Relaxed surfaces of Mo6Fe7 (R-3m)

Miller indices refer to the conventional cell with roughly a = 4.8 Å, c = 25.5 Å. A slab's termination, or an adsorbate's site, needn't be the most stable one. Unless it was free, the lattice is the bulk crystal's, which may come from another functional.

A (0001) slab (14 Fe and 12 Mo atoms, net moment 2.5 μB), relaxed in r2SCAN with the first 12 atoms held:
26
Lattice="4.7929 0 0 -2.3965 4.1508 0 0 0 30.3948" pbc="T T F"
Mo 0 0 12.025
Mo 2.396 1.384 12.104
Mo 0 2.767 13.271
Fe 1.206 0.696 14.421
Fe 3.587 0.696 14.421
Fe 2.396 2.758 14.421
Mo 0 2.767 15.974
Fe 0 0 16.407
Mo 2.396 1.384 16.839
Fe 0 1.392 18.393
Fe -1.191 3.455 18.393
Fe 1.191 3.455 18.393
Mo 0 0 7.498
Fe 2.396 1.384 7.483
Mo 0 2.767 8.198
Fe 1.204 0.695 9.676
Fe 3.589 0.695 9.676
Fe 2.396 2.76 9.676
Mo 0 2.767 10.874
Mo 2.396 1.384 19.56
Mo 0 2.767 20.701
Mo 0 0 20.768
Mo 2.396 1.384 21.957
Fe 0 1.389 23.08
Fe -1.193 3.456 23.08
Fe 1.193 3.456 23.08

A (0001) slab (14 Fe and 12 Mo atoms, net moment 0.3 μB), relaxed in r2SCAN with the first 12 atoms held:
26
Lattice="4.7929 0 0 -2.3965 4.1508 0 0 0 30.7811" pbc="T T F"
Fe 0 2.767 11.672
Mo 0 0 12.104
Fe 2.396 0.009 13.658
Fe 1.206 2.071 13.658
Fe 3.587 2.071 13.658
Mo 0 0 14.807
Mo 2.396 1.384 15.974
Mo 0 2.767 16.053
Mo 0 0 17.22
Fe -1.191 2.08 18.37
Fe 1.191 2.08 18.37
Fe 0 4.142 18.37
Mo 0 0 7.512
Mo 0 2.767 7.476
Mo 2.396 1.384 8.221
Fe 0 1.371 9.695
Fe -1.209 3.465 9.695
Fe 1.209 3.465 9.695
Mo 2.396 1.384 11.22
Mo 0 0 19.948
Fe 2.396 1.384 20.355
Mo 0 2.767 20.816
Fe 1.189 0.686 22.351
Fe 3.604 0.686 22.351
Fe 2.396 2.778 22.351
Mo 0 2.767 23.313

A (01-12) slab (42 Fe and 36 Mo atoms), relaxed in r2SCAN:
78
Lattice="4.7929 0 0 0 18.2286 0 0 0 25.1504" pbc="T T F"
Fe 1.178 6.246 7.28
Fe 3.615 6.246 7.28
Fe 1.178 15.36 7.28
Fe 3.615 15.36 7.28
Mo 2.396 3.681 7.584
Mo 2.396 12.795 7.584
Fe 2.396 1.086 7.679
Mo 0 8.67 7.718
Fe 2.396 10.2 7.679
Mo 0 17.784 7.718
Mo 0 2.059 8.206
Mo 0 11.173 8.206
Fe 2.396 7.916 8.536
Fe 2.396 17.03 8.536
Mo 0 4.39 8.891
Mo 0 13.504 8.891
Fe 2.396 5.619 9.317
Fe 2.396 14.733 9.317
Fe 1.211 0.454 9.893
Fe 3.582 0.454 9.893
Mo 2.396 2.916 9.9
Mo 0 7.028 9.862
Fe 1.211 9.568 9.893
Fe 3.582 9.568 9.893
Mo 2.396 12.031 9.9
Mo 0 16.142 9.862
Mo 0 2.44 11.231
Mo 0 11.554 11.231
Fe 1.205 4.919 11.276
Fe 3.588 4.919 11.276
Fe 1.205 14.033 11.276
Fe 3.588 14.033 11.276
Mo 2.396 7.45 11.387
Mo 2.396 16.564 11.387
Fe 0 8.921 11.871
Fe 0 18.035 11.871
Mo 2.396 0.891 12.234
Mo 2.396 10.005 12.234
Fe 0 6.594 12.575
Fe 0 15.708 12.575
Mo 2.396 3.182 12.916
Mo 2.396 12.297 12.916
Fe 0 4.267 13.28
Fe 0 13.381 13.28
Mo 2.396 5.738 13.764
Mo 2.396 14.852 13.764
Mo 0 1.633 13.92
Fe 1.205 8.269 13.874
Fe 3.588 8.269 13.874
Mo 0 10.748 13.92
Fe 1.205 17.383 13.874
Fe 3.588 17.383 13.874
Mo 2.396 1.157 15.25
Fe 1.211 3.619 15.258
Fe 3.582 3.619 15.258
Mo 0 6.16 15.289
Mo 2.396 10.271 15.25
Fe 1.211 12.734 15.258
Fe 3.582 12.734 15.258
Mo 0 15.274 15.289
Fe 2.396 7.568 15.833
Fe 2.396 16.683 15.833
Mo 0 8.798 16.259
Mo 0 17.912 16.259
Fe 2.396 5.272 16.614
Fe 2.396 14.386 16.614
Mo 0 2.015 16.945
Mo 0 11.129 16.945
Mo 0 4.518 17.432
Mo 0 13.632 17.432
Fe 2.396 2.988 17.472
Fe 2.396 12.102 17.472
Mo 2.396 0.392 17.566
Mo 2.396 9.507 17.566
Fe 1.178 6.942 17.871
Fe 3.615 6.942 17.871
Fe 1.178 16.056 17.871
Fe 3.615 16.056 17.871

A (10-11) slab (42 Fe and 36 Mo atoms), relaxed in r2SCAN with the first 26 atoms held:
78
Lattice="4.7929 0 0 0 17.5872 0 0 0 26.1323" pbc="T T F"
Mo 0 5.633 11.389
Mo 2.396 14.427 11.389
Fe 1.191 8.029 11.704
Fe 3.602 8.029 11.704
Fe 1.206 16.823 11.704
Fe 3.587 16.823 11.704
Fe 0 1.306 12.079
Fe 2.396 10.1 12.079
Fe 1.206 3.377 12.454
Fe 3.587 3.377 12.454
Fe 1.191 12.17 12.454
Fe 3.602 12.17 12.454
Mo 2.396 5.773 12.768
Mo 0 14.566 12.768
Mo 2.396 1.097 13.513
Mo 0 9.89 13.513
Fe 2.396 8.358 13.766
Fe 0 17.151 13.766
Mo 0 7.221 13.938
Mo 2.396 16.015 13.938
Mo 0 4.838 14.318
Mo 2.396 13.631 14.318
Fe 2.396 3.701 14.49
Fe 0 12.495 14.49
Mo 0 2.169 14.743
Mo 2.396 10.962 14.743
Fe 1.186 7.321 7.574
Fe 3.607 7.321 7.574
Fe 1.21 16.115 7.574
Fe 3.583 16.115 7.574
Mo 2.396 4.994 7.714
Mo 0 13.787 7.714
Fe 2.396 0.647 7.897
Fe 0 9.441 7.897
Fe 1.208 2.686 8.332
Fe 3.585 2.686 8.332
Fe 1.189 11.479 8.332
Fe 3.604 11.479 8.332
Mo 0 5.121 8.717
Mo 2.396 13.914 8.717
Mo 0 0.476 9.362
Mo 2.396 9.27 9.362
Fe 0 7.741 9.65
Fe 2.396 16.534 9.65
Mo 2.396 6.618 9.851
Mo 0 15.412 9.851
Mo 2.396 4.189 10.267
Mo 0 12.983 10.267
Fe 0 3.045 10.39
Fe 2.396 11.839 10.39
Mo 2.396 1.491 10.632
Mo 0 10.285 10.632
Mo 2.396 6.281 15.487
Mo 0 15.074 15.487
Fe 1.193 8.664 15.839
Fe 3.6 8.664 15.839
Fe 1.203 17.458 15.839
Fe 3.59 17.458 15.839
Fe 2.396 1.945 16.16
Fe 0 10.738 16.16
Fe 1.167 4.057 16.553
Fe 3.626 4.057 16.553
Fe 1.23 12.851 16.553
Fe 3.563 12.851 16.553
Mo 0 6.468 17.035
Mo 2.396 15.261 17.035
Mo 0 1.712 17.518
Mo 2.396 10.505 17.518
Mo 2.396 7.812 17.978
Mo 0 16.605 17.978
Fe 2.396 0.264 18.063
Fe 0 9.058 18.063
Mo 2.396 5.425 18.342
Mo 0 14.218 18.342
Mo 2.396 2.861 18.553
Mo 0 11.655 18.553
Fe 0 4.183 18.728
Fe 2.396 12.977 18.728

A (10-14) slab (42 Fe and 36 Mo atoms), relaxed in r2SCAN:
78
Lattice="4.7929 0 0 0 20.5954 0 0 0 24.3793" pbc="T T F"
Fe 2.396 1.197 7.268
Fe 2.396 11.494 7.268
Mo 2.396 4.172 7.725
Mo 2.396 14.47 7.725
Mo 2.396 9.023 7.801
Mo 2.396 19.321 7.801
Mo 0 0.394 8.034
Mo 0 10.691 8.034
Fe 1.188 6.545 8.101
Fe 3.605 6.545 8.101
Fe 1.188 16.843 8.101
Fe 3.605 16.843 8.101
Fe 0 4.501 8.66
Fe 0 14.799 8.66
Fe 1.208 2.377 9.127
Fe 3.585 2.377 9.127
Fe 1.208 12.674 9.127
Fe 3.585 12.674 9.127
Mo 0 8.648 9.266
Mo 0 18.945 9.266
Mo 2.396 0.05 9.849
Mo 2.396 10.348 9.849
Fe 2.396 7.565 9.947
Fe 2.396 17.862 9.947
Mo 2.396 4.844 10.1
Mo 2.396 15.142 10.1
Mo 0 6.35 10.787
Mo 0 16.648 10.787
Fe 0 3.544 10.914
Fe 0 13.842 10.914
Mo 0 0.776 11.021
Mo 0 11.074 11.021
Mo 2.396 2.544 11.54
Mo 2.396 12.842 11.54
Fe 1.183 8.738 11.706
Fe 3.61 8.738 11.706
Fe 1.183 19.035 11.706
Fe 3.61 19.035 11.706
Fe 2.396 6.692 12.19
Fe 2.396 16.99 12.19
Fe 1.183 4.647 12.673
Fe 3.61 4.647 12.673
Fe 1.183 14.945 12.673
Fe 3.61 14.945 12.673
Mo 2.396 0.543 12.839
Mo 2.396 10.841 12.839
Mo 0 2.311 13.358
Mo 0 12.609 13.358
Fe 0 9.841 13.465
Fe 0 20.139 13.465
Mo 0 7.034 13.592
Mo 0 17.332 13.592
Mo 2.396 8.541 14.279
Mo 2.396 18.838 14.279
Fe 2.396 5.82 14.432
Fe 2.396 16.118 14.432
Mo 2.396 3.037 14.53
Mo 2.396 13.335 14.53
Mo 0 4.737 15.113
Mo 0 15.035 15.113
Fe 1.208 0.71 15.253
Fe 3.585 0.71 15.253
Fe 1.208 11.008 15.253
Fe 3.585 11.008 15.253
Fe 0 8.884 15.72
Fe 0 19.182 15.72
Mo 0 2.694 16.345
Fe 1.188 6.839 16.278
Fe 3.605 6.839 16.278
Mo 0 12.991 16.345
Fe 1.188 17.137 16.278
Fe 3.605 17.137 16.278
Mo 2.396 4.362 16.578
Mo 2.396 14.659 16.578
Mo 2.396 9.213 16.654
Mo 2.396 19.511 16.654
Fe 2.396 1.89 17.111
Fe 2.396 12.188 17.111

A (20-25) slab (42 Fe and 36 Mo atoms), relaxed in r2SCAN:
78
Lattice="4.7929 0 0 -2.3965 18.6952 0 0 0 25.2554" pbc="T T F"
Mo 2.396 0.208 7.629
Fe 2.396 2.838 7.64
Mo 0 4.464 7.586
Fe -1.172 12.221 7.59
Fe 1.172 12.221 7.59
Mo 2.396 14.822 7.733
Fe 2.396 17.509 7.681
Fe 1.179 7.774 7.801
Fe 3.614 7.774 7.801
Fe 0 10.048 7.756
Mo 2.396 5.495 8.271
Mo 0 16.468 8.267
Mo 0 1.518 8.442
Mo 2.396 10.195 9.115
Mo 0 14.17 9.079
Fe 2.396 12.964 9.504
Mo 0 5.996 9.588
Fe 1.195 3.583 9.735
Fe 3.598 3.583 9.735
Fe 0 8.744 9.743
Fe 2.396 1.539 9.838
Fe -1.229 18.144 9.859
Fe 1.229 18.144 9.859
Mo 2.396 15.74 9.986
Mo 0 11.534 10.113
Mo 2.396 7.723 10.171
Mo 2.396 5.501 11.207
Mo 0 1.637 11.304
Mo 0 16.179 11.318
Fe 2.396 11.641 11.53
Fe -1.186 13.75 11.464
Fe 1.186 13.75 11.464
Fe 0 4.371 11.686
Fe -1.186 9.537 11.652
Fe 1.186 9.537 11.652
Fe 2.396 0.2 11.854
Mo 0 7.126 12.007
Mo 2.396 17.842 12.239
Mo 2.396 2.965 12.257
Mo 0 11.758 13
Mo 2.396 15.576 13.017
Mo 2.396 7.597 13.249
Fe 0 14.523 13.402
Fe 1.21 5.186 13.605
Fe 3.583 5.186 13.605
Fe 2.396 10.352 13.57
Fe 0 3.082 13.726
Fe 1.21 0.973 13.792
Fe 3.583 0.973 13.792
Mo 0 17.239 13.937
Mo 0 9.222 14.049
Mo 2.396 13.086 13.952
Mo 2.396 3.189 15.143
Mo 0 7 15.085
Mo 2.396 17.678 15.27
Fe 0 13.184 15.418
Fe -1.229 15.274 15.397
Fe 1.229 15.274 15.397
Fe 2.396 5.979 15.513
Fe -1.201 11.14 15.521
Fe 1.201 11.14 15.521
Mo 2.396 8.727 15.668
Fe 0 1.759 15.752
Mo 0 4.527 16.141
Mo 2.396 0.553 16.178
Mo 2.396 13.205 16.814
Mo 0 9.228 16.986
Mo 0 16.951 16.989
Fe 2.396 4.675 17.5
Fe 1.218 6.949 17.455
Fe 3.575 6.949 17.455
Mo 2.396 18.596 17.523
Fe 0 11.885 17.616
Mo 0 14.515 17.627
Fe 2.396 15.909 17.576
Fe 1.225 2.502 17.667
Fe 3.568 2.502 17.667
Mo 2.396 10.26 17.67

A (02-21) slab (42 Fe and 36 Mo atoms), relaxed in r2SCAN with the first 28 atoms held:
78
Lattice="4.7929 0 0 -2.3965 17.4232 0 0 0 26.6451" pbc="T T F"
Mo 0 12.726 11.08
Fe 0 17.094 11.428
Mo 2.396 4.038 11.776
Mo 2.396 8.758 12.152
Fe 1.191 1.595 12.279
Fe 3.602 1.595 12.279
Fe 0 10.307 12.266
Mo 2.396 11.452 12.366
Fe 1.206 6.293 12.645
Fe 3.587 6.293 12.645
Mo 2.396 13.858 12.558
Fe 0 15.003 12.658
Mo 2.396 16.552 12.773
Mo 0 3.849 13.149
Fe 0 8.217 13.497
Mo 0 12.585 13.845
Mo 0 17.305 14.221
Fe 0 1.431 14.335
Fe -1.206 10.141 14.348
Fe 1.206 10.141 14.348
Mo 2.396 2.576 14.435
Mo 2.396 4.982 14.627
Fe 0 6.127 14.727
Fe -1.191 14.84 14.714
Fe 1.191 14.84 14.714
Mo 2.396 7.676 14.841
Mo 2.396 12.396 15.217
Fe 2.396 16.764 15.565
Fe 2.396 17.306 7.342
Fe 2.396 10.623 7.978
Fe 1.19 1.867 8.088
Fe 3.603 1.867 8.088
Mo 0 4.285 8.051
Mo 0 9.142 8.339
Mo 0 11.811 8.316
Fe 1.189 6.653 8.398
Fe 3.604 6.653 8.398
Fe 2.396 15.252 8.394
Mo 0 14.21 8.507
Mo 0 16.861 8.706
Mo 2.396 4.195 9.012
Fe 2.396 8.565 9.283
Mo 2.396 12.868 9.554
Mo 0 0.181 10.111
Fe 2.396 1.752 10.175
Fe -1.208 10.492 10.216
Fe 1.208 10.492 10.216
Mo 0 2.876 10.319
Mo 0 5.334 10.481
Fe 2.396 6.497 10.557
Fe -1.218 15.152 10.553
Fe 1.218 15.152 10.553
Mo 0 8.024 10.746
Mo 0 3.698 15.899
Mo 0 8.408 16.255
Fe 2.396 9.936 16.44
Fe 1.23 1.288 16.453
Fe 3.563 1.288 16.453
Mo 0 11.1 16.509
Mo 0 13.551 16.68
Fe 1.207 5.939 16.78
Fe 3.586 5.939 16.78
Fe 2.396 14.663 16.819
Mo 0 16.223 16.862
Mo 2.396 3.513 17.438
Fe 2.396 7.877 17.729
Mo 2.396 12.262 17.965
Mo 2.396 17.013 18.17
Mo 0 2.169 18.499
Fe 2.396 0.869 18.631
Mo 0 4.541 18.625
Mo 0 7.336 18.631
Fe -1.192 9.828 18.599
Fe 1.192 9.828 18.599
Mo 0 12.24 18.93
Fe -1.192 14.688 18.902
Fe 1.192 14.688 18.902
Fe 2.396 5.765 18.957
